Relaxed point defects in SrSiO3 (P21/c)

Each is one defect in a periodic cell, named by the atoms that it adds and removes. Nearby atoms may have rearranged, and its site needn't be the most stable one. Unless it was free, the lattice is the bulk crystal's, which may come from another functional.

One interstitial Na atom (NaO48Si16Sr16, charge +1), loosely relaxed in r2SCAN:
81
Lattice="7.4762 -6.0792 0.011 7.4762 6.0792 0.011 1.3358 0 12.0194" pbc="T T T"
O 9.849 -3.487 0.507
O 9.549 2.69 0.518
O 2.72 -0.794 0.607
O 10.182 -0.838 0.6
Na 7.972 -2.273 0.674
Si 5.536 -2.466 1.123
Si 5.828 3.602 1.094
O 6.288 -1.034 1.218
O 6.509 5.046 1.17
Si 10.3 -2.178 1.457
Sr 0.882 0.561 1.546
Sr 8.342 0.68 1.534
Si 10.051 3.942 1.462
O 6.477 -3.66 1.668
O 6.562 2.35 1.749
Sr 4.558 0.651 1.917
O 4.123 -2.585 1.954
O 11.838 -2.449 1.967
Sr 12.095 0.566 1.976
O 9.302 -2.126 2.708
O 9.215 4.113 2.802
O 2.6 1.05 3.261
O 10.071 0.998 3.254
O 7.656 -5.479 4.146
Sr 7.306 -2.505 4.15
O 7.665 0.508 4.128
O 5.396 -0.732 4.226
Sr 7.291 3.582 4.155
O 12.893 -0.707 4.262
Sr 3.542 -2.412 4.534
Sr 11.056 -2.433 4.566
Si 1.766 0.924 4.611
Si 9.237 0.883 4.609
O 5.444 1.946 4.783
O 12.897 1.968 4.796
Si 6.155 0.509 4.889
Si 13.631 0.546 4.93
O 9.181 2.239 5.448
O 9.209 -3.808 5.477
O 2.266 -0.354 5.525
O 9.752 -0.386 5.536
O 6.532 0.339 6.499
O 13.998 0.377 6.541
O 7.064 -2.296 6.578
O 7.083 3.833 6.61
Si 2.651 -0.523 7.134
O 3.365 -1.958 7.228
Si 10.114 -0.555 7.151
O 10.843 -1.982 7.275
Si 7.024 -0.94 7.416
Si 14.517 -0.893 7.468
Sr 5.255 2.4 7.508
Sr 12.693 2.417 7.547
O 3.409 0.716 7.801
O 10.848 0.699 7.82
Sr 8.961 -3.605 7.932
O 8.604 -0.607 7.905
Sr 8.985 2.516 7.913
O 8.622 5.555 7.91
O 6.181 -1.061 8.762
O 13.703 -1.016 8.831
O 6.985 -4.052 9.297
O 7.048 1.957 9.254
Sr 4.232 -0.635 10.123
Sr 11.709 -0.541 10.123
O 12.002 2.438 10.144
O 4.648 2.568 10.059
O 9.759 3.726 10.261
Sr 7.902 -0.519 10.436
O 9.817 -2.346 10.483
Sr 7.982 5.535 10.522
Si 6.111 -3.933 10.623
Si 6.2 2.157 10.586
O 9.952 -5.031 10.831
Si 10.701 -3.622 10.914
O 9.806 1.039 10.88
Si 10.507 2.483 10.93
O 6.08 0.814 11.437
O 6.52 -2.602 11.527
O 13.585 0.816 11.514
O 6.702 3.42 11.529

One interstitial Na atom (NaO48Si16Sr16, charge -1), loosely relaxed in r2SCAN:
81
Lattice="7.4762 -6.0792 0.011 7.4762 6.0792 0.011 1.3358 0 12.0194" pbc="T T T"
O 9.566 -3.457 0.512
O 9.75 2.511 0.525
O 2.619 -0.91 0.551
O 10.191 -0.833 0.623
Si 5.711 3.467 1.031
Si 5.749 -2.526 1.097
O 6.443 4.889 1.085
O 6.491 -1.103 1.157
Si 10.13 -2.204 1.428
Si 10.129 3.832 1.434
Sr 8.227 -5.589 1.509
Sr 8.331 0.577 1.583
O 6.511 -3.773 1.719
Sr 4.553 0.338 1.681
O 6.433 2.185 1.656
O 11.696 -2.657 1.834
Sr 12.014 0.631 1.811
O 4.269 -2.432 1.917
O 9.371 -2.127 2.83
O 9.277 3.822 2.767
O 2.495 0.55 3.217
O 10.118 0.795 3.405
Na 3.716 2.194 3.633
O 12.897 -0.587 3.663
Sr 7.336 -2.675 4.141
O 5.445 -0.495 4.136
O 7.643 0.878 4.147
Sr 7.294 3.763 4.121
O 7.576 -5.535 4.204
Sr 3.655 -2.239 4.526
Si 1.679 0.784 4.615
Sr 11.015 -1.557 4.713
Si 9.207 1.098 4.678
O 12.863 2.037 4.69
Si 13.333 0.447 4.923
Si 6.163 0.706 4.908
O 5.434 2.151 4.903
O 9.448 -3.811 5.197
O 9.289 2.492 5.422
O 2.232 -0.403 5.619
O 9.465 -0.107 5.775
O 7.04 -2.183 6.531
O 6.502 0.434 6.509
O 7.097 4.041 6.542
O 7.391 -5.252 6.842
O 3.562 -1.933 7.238
Si 2.713 -0.565 7.197
O 10.727 -1.818 7.268
Si 9.961 -0.409 7.331
Si 6.933 -0.873 7.44
Si 14.652 -0.669 7.424
Sr 12.79 2.203 7.444
Sr 5.213 2.634 7.458
Sr 8.919 -3.591 7.785
O 3.388 0.76 7.793
Sr 8.956 2.671 7.922
O 8.478 -0.566 8.049
O 10.706 0.802 8.038
O 8.793 5.216 8.094
O 13.682 -0.82 8.718
O 6.096 -1.009 8.778
O 6.929 2.06 9.151
O 7.041 -3.9 9.271
Sr 4.141 -0.646 10.054
Sr 11.719 -0.6 10.137
O 12.041 2.384 10.127
O 4.52 2.498 10.102
O 9.759 -2.358 10.3
O 9.784 3.621 10.362
Sr 7.933 -0.689 10.494
Si 6.097 2.096 10.504
Sr 7.965 5.393 10.501
Si 6.161 -3.946 10.575
O 9.821 -5.068 10.849
Si 10.51 -3.621 10.916
O 9.834 0.95 10.942
Si 10.577 2.371 10.954
O 6.044 0.723 11.321
O 13.646 0.755 11.394
O 6.618 3.338 11.452
O 6.585 -2.679 11.554

One interstitial Na atom (NaO48Si16Sr16, atomic moments summing to 0.4 μB), loosely relaxed in r2SCAN:
81
Lattice="7.4762 -6.0792 0.011 7.4762 6.0792 0.011 1.3358 0 12.0194" pbc="T T T"
O 9.618 -3.422 0.525
O 2.634 -0.902 0.529
O 9.663 2.545 0.495
O 10.09 -0.774 0.598
Si 5.72 3.503 1.044
Si 5.753 -2.591 1.066
O 6.523 4.887 1.095
O 6.51 -1.172 1.156
Si 10.111 -2.129 1.429
Si 10.119 3.834 1.403
Sr 8.282 -5.554 1.524
Sr 8.311 0.618 1.569
O 6.482 -3.841 1.716
Sr 4.577 0.253 1.677
O 6.337 2.201 1.743
O 11.722 -2.394 1.844
O 4.258 -2.48 1.86
Sr 12.086 0.499 1.869
O 9.393 -2.1 2.85
O 9.291 3.865 2.756
O 2.595 0.639 3.194
O 10.165 0.783 3.419
Na 3.868 2.282 3.496
O 13.169 -0.562 3.941
Sr 7.357 -2.524 4.107
O 5.467 -0.569 4.145
O 7.66 0.805 4.134
Sr 7.326 3.642 4.113
O 7.673 -5.188 4.192
Sr 3.622 -2.262 4.504
Si 1.803 0.932 4.573
Si 9.225 1.046 4.683
O 5.447 -3.94 4.803
Sr 11.12 -1.526 4.78
Si 6.176 0.647 4.906
O 5.452 2.085 4.901
Si 13.57 0.65 4.979
O 9.637 -3.736 5.266
O 9.262 2.454 5.415
O 2.166 -0.333 5.576
O 9.439 -0.163 5.781
O 6.503 0.367 6.508
O 14.32 0.557 6.54
O 6.982 3.931 6.531
O 7.135 -2.241 6.561
O 3.421 -1.913 7.218
Si 2.624 -0.525 7.154
O 10.736 -1.811 7.347
Si 9.98 -0.394 7.339
Si 6.978 -0.914 7.444
Si 14.51 -0.819 7.432
Sr 12.676 2.385 7.508
Sr 5.146 2.514 7.472
Sr 8.931 -3.562 7.836
O 3.328 0.751 7.81
Sr 8.903 2.639 7.925
O 10.69 0.849 8.033
O 8.638 5.38 7.981
O 8.491 -0.541 8.075
O 6.09 -1.126 8.746
O 13.642 -0.95 8.766
O 7.004 -4.094 9.223
O 6.91 2.016 9.154
Sr 4.158 -0.612 10.059
Sr 11.67 -0.595 10.13
O 12.043 2.366 10.133
O 4.525 2.464 10.119
O 9.749 -2.393 10.284
O 9.796 3.649 10.266
Sr 7.94 -0.691 10.509
Si 6.107 2.085 10.523
Sr 7.963 5.409 10.503
Si 6.16 -4.016 10.567
O 9.824 -5.067 10.895
Si 10.523 -3.624 10.94
O 9.781 0.988 10.901
Si 10.55 2.394 10.912
O 6.068 0.709 11.339
O 13.622 0.716 11.437
O 6.646 -2.737 11.499
O 6.641 3.326 11.47

One interstitial F atom (FO48Si16Sr16, charge -1), loosely relaxed in r2SCAN:
81
Lattice="7.4762 -6.0792 0.011 7.4762 6.0792 0.011 1.3358 0 12.0194" pbc="T T T"
F 7.987 -1.495 0.199
O 9.74 -3.415 0.425
O 9.389 2.7 0.499
O 2.776 -0.837 0.596
O 10.404 -0.736 0.602
Si 5.714 3.563 1.136
O 6.417 5.008 1.206
Si 5.655 -2.547 1.25
Si 10.128 -2.11 1.369
Si 10.067 3.881 1.437
Sr 8.309 -5.469 1.487
Sr 8.205 0.475 1.476
O 6.478 -3.81 1.803
O 4.083 -2.83 1.843
O 6.495 2.351 1.831
O 11.695 -2.557 1.917
O 6.104 -1.149 1.861
Sr 4.527 0.647 1.961
Sr 12.021 0.571 1.96
O 9.274 -1.979 2.712
O 9.261 4.131 2.792
O 9.952 1.041 3.188
O 2.525 1.068 3.228
Sr 7.227 -2.378 4.013
O 7.61 -5.574 4.14
Sr 7.267 3.626 4.096
O 7.572 0.49 4.151
O 12.814 -0.689 4.289
Sr 3.52 -2.44 4.503
Sr 10.993 -2.446 4.48
O 5.254 -0.679 4.501
Si 1.698 0.914 4.579
Si 9.156 0.902 4.555
O 12.891 1.99 4.827
Si 13.594 0.552 4.933
O 5.425 2.016 4.852
Si 6.105 0.568 4.99
O 9.126 -3.811 5.425
O 9.121 2.253 5.407
O 2.228 -0.351 5.504
O 9.725 -0.349 5.469
O 7.078 -2.193 6.527
O 13.99 0.396 6.545
O 6.601 0.467 6.578
O 7.106 3.857 6.603
O 10.897 -1.961 7.092
Si 2.644 -0.515 7.104
Si 10.174 -0.532 7.056
O 3.339 -1.961 7.201
Si 7.078 -0.872 7.416
Sr 5.273 -3.574 7.522
Si 14.528 -0.873 7.459
Sr 5.259 2.472 7.59
O 3.426 0.723 7.741
O 10.93 0.721 7.704
Sr 9.007 -3.571 7.869
O 8.684 -0.587 7.863
Sr 9.01 2.463 7.897
O 8.624 5.596 7.905
O 6.24 -1.033 8.762
O 13.7 -1.015 8.818
O 7.033 -3.907 9.277
O 7.109 1.989 9.254
O 10.117 -2.501 9.936
Sr 4.305 -0.577 10.137
Sr 11.755 -0.497 10.186
O 4.726 2.109 10.17
O 12.108 2.648 10.233
O 9.805 3.794 10.195
Sr 8.135 -0.742 10.385
Sr 7.971 5.47 10.549
O 9.908 1.103 10.649
Si 6.332 2 10.641
Si 6.222 -3.822 10.651
O 9.854 -5.066 10.87
Si 10.682 -3.685 10.852
Si 10.544 2.553 10.885
O 6.465 0.682 11.53
O 13.655 0.878 11.456
O 6.696 3.347 11.537
O 6.751 -2.575 11.614

One interstitial F atom (FO48Si16Sr16, charge +1), loosely relaxed in r2SCAN:
81
Lattice="7.4762 -6.0792 0.011 7.4762 6.0792 0.011 1.3358 0 12.0194" pbc="T T T"
O 9.585 -3.405 0.432
F 10.222 -1.008 0.473
O 2.721 -0.752 0.519
O 9.611 2.708 0.514
Si 5.763 -2.512 1.057
O 6.492 -1.081 1.122
Si 5.732 3.587 1.07
O 6.458 5.014 1.174
Sr 8.309 -5.494 1.443
Si 10.154 3.989 1.402
Sr 8.342 0.626 1.485
Si 10.088 -2.361 1.579
O 6.479 2.332 1.724
O 6.508 -3.749 1.75
O 4.264 -2.454 1.834
Sr 4.682 0.486 1.824
O 11.716 -2.432 1.886
Sr 12.107 0.578 1.975
O 9.239 -1.497 2.636
O 9.349 4.201 2.767
O 9.607 -3.58 2.929
O 2.652 1.015 3.233
O 10.099 1.166 3.209
Sr 7.371 -2.464 4.043
Sr 7.341 3.58 4.045
O 7.717 -5.477 4.136
O 5.452 -0.672 4.149
O 7.681 0.661 4.105
O 12.94 -0.667 4.197
Sr 3.627 -2.432 4.465
Sr 11.11 -2.318 4.589
Si 9.268 0.986 4.563
Si 1.77 0.912 4.67
O 5.42 1.993 4.775
O 12.961 1.996 4.767
Si 6.17 0.574 4.857
Si 13.672 0.569 4.899
O 9.241 2.32 5.436
O 9.301 -3.835 5.518
O 2.355 -0.378 5.467
O 9.783 -0.297 5.476
O 7.132 -2.253 6.52
O 6.522 0.36 6.466
O 14.031 0.38 6.503
O 7.081 3.833 6.5
Si 2.695 -0.54 7.103
Si 10.13 -0.485 7.093
O 3.425 -1.959 7.211
O 10.867 -1.91 7.204
Si 7.059 -0.908 7.379
Si 14.54 -0.92 7.394
Sr 5.261 2.426 7.486
Sr 12.755 2.461 7.522
O 8.63 -0.517 7.848
O 3.42 0.714 7.773
O 10.891 0.744 7.784
O 8.65 5.498 7.837
Sr 8.999 2.533 7.903
Sr 8.987 -3.578 7.964
O 6.241 -1.087 8.737
O 13.72 -1.091 8.748
O 6.985 -4.193 9.249
O 7.021 1.988 9.214
Sr 11.71 -0.574 9.947
Sr 4.244 -0.58 10.05
O 4.6 2.477 10.085
O 12.071 2.519 10.139
O 9.824 -2.327 10.188
O 9.782 3.704 10.246
Sr 7.983 -0.596 10.469
Sr 7.959 5.472 10.472
Si 6.15 -3.995 10.595
Si 6.18 2.131 10.56
O 9.839 -5.008 10.754
Si 10.57 -3.582 10.844
O 9.926 1.018 10.876
Si 10.577 2.491 10.923
O 6.145 0.782 11.412
O 6.729 -2.726 11.478
O 13.508 0.744 11.479
O 6.657 3.411 11.493

One interstitial F atom (FO48Si16Sr16, atomic moments summing to 0.9 μB), loosely relaxed in r2SCAN:
81
Lattice="7.4762 -6.0792 0.011 7.4762 6.0792 0.011 1.3358 0 12.0194" pbc="T T T"
F 7.591 -1.521 0.402
O 9.694 -3.41 0.477
O 9.482 2.72 0.507
O 2.794 -0.797 0.603
O 10.277 -0.763 0.573
Si 5.754 3.578 1.101
Si 5.681 -2.591 1.199
O 6.449 5.02 1.184
Si 10.151 -2.12 1.406
Si 10.105 3.925 1.447
Sr 8.327 -5.493 1.503
Sr 8.31 0.581 1.465
O 6.501 -3.819 1.789
O 6.521 2.351 1.785
O 4.147 -2.729 1.885
O 11.728 -2.521 1.888
O 6.149 -1.151 1.889
Sr 4.483 0.74 1.942
Sr 12.041 0.536 1.957
O 9.315 -1.977 2.757
O 9.285 4.143 2.796
O 2.534 1.104 3.236
O 10.01 1.069 3.204
Sr 7.307 -2.482 4.079
O 7.628 0.471 4.118
Sr 7.289 3.614 4.094
O 7.637 -5.554 4.156
O 5.319 -0.711 4.28
O 12.851 -0.706 4.259
Sr 3.535 -2.467 4.517
Sr 11.033 -2.446 4.513
Si 1.731 0.916 4.598
Si 9.2 0.893 4.562
O 5.439 1.967 4.76
O 12.898 1.969 4.813
Si 6.136 0.531 4.891
Si 13.609 0.535 4.928
O 9.132 2.237 5.423
O 9.169 -3.82 5.466
O 2.285 -0.354 5.495
O 9.774 -0.357 5.473
O 7.068 -2.25 6.53
O 6.522 0.381 6.499
O 13.978 0.368 6.542
O 7.09 3.829 6.586
Si 2.659 -0.528 7.106
Si 10.159 -0.539 7.078
O 3.365 -1.969 7.197
O 10.883 -1.969 7.157
Si 7.046 -0.909 7.386
Si 14.525 -0.902 7.448
Sr 12.736 2.462 7.537
Sr 5.264 2.431 7.553
O 8.643 -0.579 7.83
O 3.425 0.707 7.773
O 10.898 0.706 7.762
Sr 9.014 -3.582 7.915
Sr 9.001 2.493 7.905
O 8.628 5.56 7.88
O 6.226 -1.05 8.744
O 13.714 -1.04 8.816
O 7.078 1.936 9.244
O 7.027 -3.96 9.29
O 10.003 -2.395 10.099
Sr 4.284 -0.555 10.121
Sr 11.758 -0.496 10.133
O 4.686 2.258 10.161
O 12.09 2.612 10.196
O 9.8 3.794 10.221
Sr 8.091 -0.645 10.347
Sr 7.972 5.507 10.525
Si 6.193 -3.843 10.645
Si 6.287 2.042 10.622
O 9.892 1.104 10.737
O 9.861 -5.028 10.856
Si 10.65 -3.627 10.892
Si 10.551 2.557 10.902
O 6.359 0.715 11.514
O 13.623 0.876 11.487
O 6.719 3.369 11.511
O 6.698 -2.566 11.594

One interstitial Al atom (AlO48Si16Sr16, charge +3), loosely relaxed in r2SCAN:
81
Lattice="7.4762 -6.0792 0.011 7.4762 6.0792 0.011 1.3358 0 12.0194" pbc="T T T"
Al 6.613 0.825 0.128
O 9.601 -3.447 0.512
O 2.661 -0.704 0.534
O 10.441 -0.873 0.606
O 9.685 2.694 0.685
O 6.488 -0.814 0.88
Si 5.694 -2.282 1.099
Si 5.68 3.448 1.052
O 6.472 4.788 1.336
Si 10.219 -2.23 1.43
O 6.474 2.028 1.387
Sr 8.245 -5.468 1.492
Si 2.676 -1.999 1.474
O 6.549 -3.446 1.758
Sr 8.793 0.402 1.857
O 4.263 3.287 1.903
O 4.295 -2.133 1.977
Sr 12.269 0.598 2.071
Sr 4.383 0.596 2.241
O 9.368 -1.911 2.752
O 9.35 4.236 2.847
O 2.418 1.186 3.239
O 10.321 1.168 3.415
O 5.623 -0.647 4.043
Sr 7.342 -2.579 4.113
O 7.842 0.749 4.128
O 7.608 -5.6 4.202
Sr 7.387 3.716 4.182
O 12.844 -0.74 4.284
Sr 3.696 -2.355 4.55
Sr 11.028 -2.392 4.582
Si 1.684 0.925 4.628
O 5.483 1.988 4.581
Si 9.398 1.05 4.718
O 12.895 1.943 4.719
Si 6.299 0.615 4.77
Si 13.569 0.518 4.959
O 9.118 -3.807 5.493
O 2.317 -0.329 5.5
O 9.323 2.403 5.54
O 9.8 -0.273 5.599
O 6.558 0.412 6.386
O 6.782 -2.291 6.471
O 13.897 0.41 6.58
O 7.001 3.875 6.597
Si 2.614 -0.498 7.128
O 10.823 -2 7.243
Si 10.046 -0.596 7.203
O 3.35 -1.906 7.326
Si 6.877 -0.931 7.284
Sr 5.183 2.372 7.402
Si 14.449 -0.87 7.476
Sr 12.583 2.381 7.613
O 8.485 -0.812 7.801
O 3.329 0.763 7.798
Sr 8.916 -3.647 7.884
Sr 8.967 2.582 7.921
O 8.571 5.567 7.882
O 10.665 0.631 8.035
O 6.013 -0.928 8.626
O 13.671 -0.927 8.866
O 6.951 2.179 9.076
O 6.9 -3.759 9.371
Sr 4.093 -0.572 10.018
Sr 7.808 -1.307 10.128
Sr 11.692 -0.611 10.132
O 9.903 -2.414 10.225
O 4.565 2.202 10.161
O 11.923 2.048 10.36
Si 6.175 2.154 10.433
O 9.798 3.597 10.379
Sr 7.986 5.377 10.525
Si 13.581 2.079 10.751
O 9.749 -5.063 10.866
Si 10.554 -3.686 10.935
O 6.487 0.758 11.241
Si 10.499 2.409 11.163
O 9.519 1.052 11.34
O 6.605 3.372 11.466
O 6.398 -2.621 11.629
O 13.872 0.78 11.603

One interstitial Al atom (AlO48Si16Sr16, charge +1), loosely relaxed in r2SCAN:
81
Lattice="7.4762 -6.0792 0.011 7.4762 6.0792 0.011 1.3358 0 12.0194" pbc="T T T"
Al 3.192 0.436 0.155
O 9.454 2.517 0.541
O 9.319 -3.142 0.564
O 10.24 -0.695 0.621
Si 5.654 -2.458 1.133
Si 5.744 3.551 1.181
O 6.403 5.016 1.189
O 6.266 -0.974 1.253
Si 10.056 3.86 1.281
Si 10.112 -2.036 1.481
Sr 8.276 0.55 1.566
Sr 8.21 -5.394 1.73
O 4.119 -2.558 1.821
O 6.443 -3.646 1.868
O 11.676 -2.526 1.883
Sr 12.023 0.59 1.941
O 6.539 2.41 1.977
Sr 4.774 0.791 2.622
O 9.251 4.343 2.569
O 9.327 -1.814 2.857
O 10.024 1.174 3.247
O 2.541 1.256 3.355
Sr 7.301 -2.462 4.114
Sr 7.345 3.668 4.121
O 7.62 -5.433 4.208
O 7.669 0.488 4.238
O 12.872 -0.678 4.258
Sr 3.54 -2.435 4.417
O 5.415 -0.737 4.508
Sr 11.022 -2.383 4.578
Si 9.245 0.954 4.62
Si 9.193 -5.084 4.689
O 5.484 1.946 4.9
O 12.856 2.001 4.871
Si 13.58 0.572 4.963
Si 6.224 0.522 5.095
O 9.163 2.327 5.435
O 2.228 -0.371 5.46
O 9.834 -0.273 5.548
O 9.181 -3.783 5.59
O 7.172 -2.209 6.537
O 13.962 0.39 6.569
O 7.109 3.889 6.593
O 6.614 0.429 6.682
Si 2.624 -0.484 7.053
O 10.902 -1.915 7.236
Si 10.197 -0.48 7.156
O 3.363 -1.904 7.251
Sr 5.29 -3.626 7.491
Si 7.151 -0.923 7.466
Si 14.534 -0.862 7.486
Sr 5.234 2.526 7.49
O 3.423 0.752 7.693
O 10.938 0.766 7.824
O 8.705 -0.536 7.94
Sr 8.972 2.477 7.906
O 8.642 5.62 7.898
Sr 8.983 -3.548 7.972
O 6.328 -1.217 8.792
O 13.758 -1.034 8.864
O 6.964 2.102 9.162
O 6.996 -4.121 9.255
Sr 4.137 -0.91 9.558
Sr 11.746 -0.525 10.118
O 9.663 -2.483 10.181
O 12.052 2.41 10.209
O 9.727 3.565 10.168
O 12.118 -3.186 10.292
Sr 7.958 -0.682 10.547
Si 6.144 2.198 10.502
Si 6.188 -3.982 10.621
Sr 8.021 5.392 10.588
O 9.811 0.935 10.818
Si 10.506 2.38 10.918
Si 10.607 -3.478 10.976
O 5.815 0.665 10.961
O 2.912 0.979 10.978
O 6.721 -2.708 11.535
O 13.683 0.755 11.492
O 6.875 3.153 11.607
O 4.012 -1.242 12.002

One interstitial Al atom (AlO48Si16Sr16, charge +2, atomic moments summing to 0.5 μB), loosely relaxed in r2SCAN:
81
Lattice="7.4762 -6.0792 0.011 7.4762 6.0792 0.011 1.3358 0 12.0194" pbc="T T T"
O 2.564 -1.057 0.139
Al 2.905 0.659 0.121
O 9.636 -3.385 0.484
O 9.526 2.571 0.543
O 10.231 -0.811 0.572
Si 5.654 -2.425 1.119
Si 5.775 3.567 1.149
O 6.312 -0.961 1.223
O 6.397 5.04 1.223
Si 10.041 3.912 1.338
Si 10.179 -2.131 1.46
Sr 8.33 0.531 1.532
O 6.424 -3.64 1.833
O 4.128 -2.434 1.839
Sr 8.073 -5.485 1.85
O 11.733 -2.581 1.902
Sr 11.997 0.598 1.922
O 6.576 2.375 1.853
Sr 4.782 0.73 2.474
O 9.225 4.306 2.644
O 9.322 -1.964 2.79
O 10.037 1.133 3.244
O 2.558 1.138 3.31
Sr 7.322 -2.488 4.137
Sr 7.347 3.601 4.137
O 12.902 -0.686 4.23
O 7.688 0.474 4.216
O 7.647 -5.438 4.263
Sr 3.544 -2.436 4.445
O 5.432 -0.754 4.421
Sr 11.05 -2.38 4.569
Si 9.26 0.933 4.623
Si 1.77 0.966 4.676
O 5.477 1.908 4.797
O 12.87 1.985 4.874
Si 6.226 0.497 5.043
Si 13.587 0.552 4.976
O 2.277 -0.379 5.489
O 9.847 -0.305 5.539
O 9.185 2.297 5.451
O 9.249 -3.785 5.552
O 7.157 -2.223 6.567
O 13.924 0.34 6.585
O 6.582 0.409 6.64
O 7.107 3.838 6.601
Si 2.626 -0.493 7.091
Si 10.192 -0.494 7.155
O 3.363 -1.912 7.312
O 10.897 -1.929 7.261
Si 7.132 -0.912 7.468
Si 14.529 -0.905 7.486
Sr 12.757 2.431 7.494
Sr 5.236 2.474 7.499
O 3.411 0.742 7.751
O 10.933 0.752 7.828
Sr 8.959 -3.535 7.938
O 8.691 -0.522 7.922
Sr 8.955 2.455 7.931
O 8.624 5.61 7.894
O 6.314 -1.154 8.812
O 13.776 -1.106 8.876
O 6.963 1.907 9.247
O 6.992 -4.121 9.268
Sr 4.138 -0.942 9.6
O 12.117 -3.175 10.136
Sr 11.761 -0.486 10.08
O 9.641 -2.393 10.24
O 12.04 2.476 10.187
O 9.708 3.603 10.215
Si 6.138 2.269 10.537
Si 6.168 -3.942 10.622
Sr 7.91 -0.562 10.558
Sr 8.005 5.479 10.568
O 9.838 0.967 10.85
Si 10.634 -3.43 10.865
O 2.907 1.022 10.871
Si 10.511 2.418 10.937
O 5.784 0.886 11.347
O 6.677 -2.653 11.525
O 13.631 0.797 11.5
O 6.826 3.34 11.55

One interstitial Zn atom (O48Si16Sr16Zn, charge +2), loosely relaxed in r2SCAN:
81
Lattice="7.4762 -6.0792 0.011 7.4762 6.0792 0.011 1.3358 0 12.0194" pbc="T T T"
O 9.576 -3.394 0.509
O 2.802 -0.809 0.584
O 9.963 2.531 0.591
O 10.256 -0.81 0.651
Zn 7.944 3.788 0.878
Si 5.519 3.609 1.031
Si 5.81 -2.456 1.135
O 6.362 5.016 1.146
O 6.508 -1.023 1.203
Si 2.865 -2.152 1.424
Sr 8.372 -5.341 1.542
Si 10.09 -2.165 1.469
O 6.571 2.462 1.528
Sr 8.389 0.483 1.571
O 6.536 -3.726 1.761
Sr 12.034 0.667 1.941
O 11.651 -2.637 1.953
Sr 4.638 0.581 1.988
O 4.355 -2.394 2.051
O 9.134 3.992 2.53
O 9.254 -2.004 2.809
O 2.607 0.929 3.264
O 10.083 1.083 3.267
O 7.652 -5.536 4.135
O 7.664 0.594 4.128
Sr 7.308 -2.504 4.179
O 12.87 -0.705 4.211
Sr 7.287 3.607 4.224
O 5.425 -0.714 4.272
Sr 3.595 -2.405 4.583
Sr 11.022 -2.397 4.57
Si 1.757 0.871 4.615
Si 9.241 0.944 4.61
O 5.437 1.972 4.735
O 12.899 1.968 4.814
Si 6.167 0.549 4.911
Si 13.616 0.532 4.905
O 9.183 2.314 5.433
O 9.204 -3.849 5.458
O 2.225 -0.417 5.55
O 9.743 -0.315 5.546
O 13.985 0.338 6.512
O 6.54 0.407 6.522
O 7.06 -2.232 6.622
O 7.014 3.784 6.607
O 10.821 -1.956 7.232
Si 2.588 -0.569 7.171
Si 10.117 -0.516 7.155
O 3.306 -2.002 7.323
Si 7.026 -0.874 7.461
Si 14.456 -0.934 7.452
Sr 5.172 2.395 7.54
Sr 12.705 2.407 7.544
O 3.329 0.689 7.82
O 10.865 0.723 7.834
Sr 8.947 -3.549 7.924
O 8.61 -0.516 7.916
Sr 8.892 2.427 7.86
O 8.559 5.467 7.938
O 6.202 -0.97 8.82
O 13.61 -1.032 8.793
O 6.985 -4.047 9.282
O 6.97 2.036 9.278
Sr 11.684 -0.634 10.144
Sr 4.221 -0.517 10.12
O 4.498 2.415 10.105
O 12.037 2.678 10.115
O 9.742 -2.342 10.285
Sr 7.955 -0.532 10.534
Sr 15.324 -0.447 10.454
Si 6.132 -3.858 10.611
Si 6.087 2.161 10.594
O 9.785 -5.033 10.898
Si 10.495 -3.594 10.927
O 9.942 1.06 10.898
O 9.725 3.77 10.943
Si 10.688 2.453 11.046
O 13.487 0.862 11.45
O 6.119 0.869 11.525
O 6.455 3.531 11.467
O 6.636 -2.619 11.583

One interstitial Zn atom (O48Si16Sr16Zn), loosely relaxed in r2SCAN:
81
Lattice="7.4762 -6.0792 0.011 7.4762 6.0792 0.011 1.3358 0 12.0194" pbc="T T T"
O 9.81 2.525 0.407
O 9.565 -3.367 0.514
O 9.818 -0.699 0.516
O 2.633 -0.884 0.553
O 6.377 5.003 1.139
Si 5.794 -2.541 1.157
Si 5.509 3.644 1.179
O 6.457 -1.083 1.262
Si 9.927 -2.017 1.414
Si 10.139 3.832 1.385
Sr 8.288 -5.532 1.513
Sr 8.209 0.682 1.705
O 6.499 -3.786 1.865
O 4.257 -2.506 1.869
O 11.512 -2.113 1.946
Sr 4.523 0.416 1.927
Sr 11.983 0.555 1.889
O 6.06 2.424 2.08
O 9.258 3.852 2.715
O 9.12 -1.962 2.785
O 2.574 0.976 3.216
O 10.068 1.003 3.295
O 7.666 -5.639 4.135
Sr 7.267 3.542 4.136
Sr 7.292 -2.517 4.194
O 7.624 0.62 4.194
O 12.862 -0.754 4.294
O 5.406 -0.738 4.312
Sr 11.01 -2.467 4.449
Sr 11.04 3.565 4.512
Si 1.76 0.84 4.581
Si 9.235 0.872 4.648
Si 13.649 0.477 4.936
O 12.956 1.926 4.861
Si 6.129 0.522 4.987
O 5.378 1.937 4.954
O 9.18 -3.884 5.429
O 9.695 -0.46 5.504
O 2.306 -0.424 5.497
O 9.247 2.204 5.517
O 14.082 0.307 6.532
O 6.564 0.336 6.579
O 7.136 3.756 6.596
O 7.183 -2.262 6.678
Si 2.699 -0.604 7.105
Si 10.183 -0.568 7.094
O 3.432 -2.028 7.203
O 10.863 -2.016 7.227
Si 14.582 -0.971 7.449
Si 7.136 -0.901 7.51
Sr 5.271 2.416 7.534
Sr 12.807 2.379 7.518
O 11.021 0.676 7.62
O 3.448 0.646 7.767
Sr 9.044 -3.644 7.906
O 8.713 -0.476 7.928
O 8.684 5.451 7.905
Sr 9.064 2.388 7.964
O 13.739 -1.101 8.794
O 6.34 -1 8.884
O 7.134 -4.195 9.249
O 7.007 2.103 9.408
Sr 11.768 -0.717 10.111
Sr 4.263 -0.526 10.073
O 4.466 2.358 10.078
O 12.312 2.754 10.076
O 9.756 -2.39 10.232
O 10.174 1.128 10.321
O 9.927 3.753 10.261
Sr 7.953 5.47 10.516
Si 6.307 -3.945 10.583
Sr 8.049 -0.613 10.604
Si 6.015 2.122 10.677
Si 10.842 2.515 10.782
O 9.774 -5.057 10.911
Si 10.483 -3.62 10.942
O 13.537 0.785 11.418
O 5.984 0.743 11.484
Zn 8.482 2.35 11.45
O 6.897 -2.752 11.552
O 6.195 3.486 11.626
